Computed properties of SrCdAsBr (Pmm2)

SrCdAsBr was modelled from SrCdAsI (Pmm2; itself a randomly generated crystal) by replacing I by Br.

The geometry is from PBEsol (VASP, 450 eV cutoff) under symmetry constraints. Single-point runs followed with TASK (GPAW).

Computing times, on virtual CPUs of a shared server
Method | k-points | One run
PBEsol (VASP) | 7×6×5 | not given
TASK (GPAW) | 7×6×5 | 77 s on 2 CPUs
One run is the wall time to compute the 4-atom cell from scratch, at fixed geometry with those k-points, plus any analysis of its bands, orbitals and charges, which differs between methods.

An atom moved by 0.8 Å as the cell relaxed, so its bonds may not be those that it was built with. The cell's proportions changed by 82% as it relaxed. A machine-learned potential finds that this structure, once disturbed, distorts and gains at least 60 meV per atom. The formation energy's elemental references include the Br2 molecule. In TASK, the valence edge lies off the points of symmetry and was only roughly located, which at times puts the hole mass 10% or more off.

{"space_group": "Pmm2 (No. 25)", "abc_angstrom": [4.522, 6.046, 4.355], "angles": [90, 90, 90], "sites": [["As", "1b", 0, 0.5, 0.5482], ["Sr", "1a", 0, 0, 0.6869], ["Cd", "1d", 0.5, 0.5, 0.8289], ["Br", "1c", 0.5, 0, 0.1723]]}

Sr has 2 As at 3.08 and 4 Br at 3.10 to 3.18 Å.

Property | Method and value
Band gap (eV) | PBEsol gives 0.00, TASK gives 0.80
Formation energy (eV/atom) | PBEsol gives −0.915
Volume per atom (Å³) | PBEsol gives 29.77
Bulk modulus (GPa) | PBEsol gives 20
Harmonic-mean electron mass (m_e) | TASK gives 0.303
Harmonic-mean hole mass (m_e) | TASK gives 0.76
Highest TO phonon at Γ (cm⁻¹) | PBEsol gives 217

It has no band gap in PBEsol. The machine-learned potential SevenNet-l3i5+D3(BJ) has no result, as it relaxes the crystal to another structure.

At 0 K, PBEsol finds no imaginary vibration at the zone centre.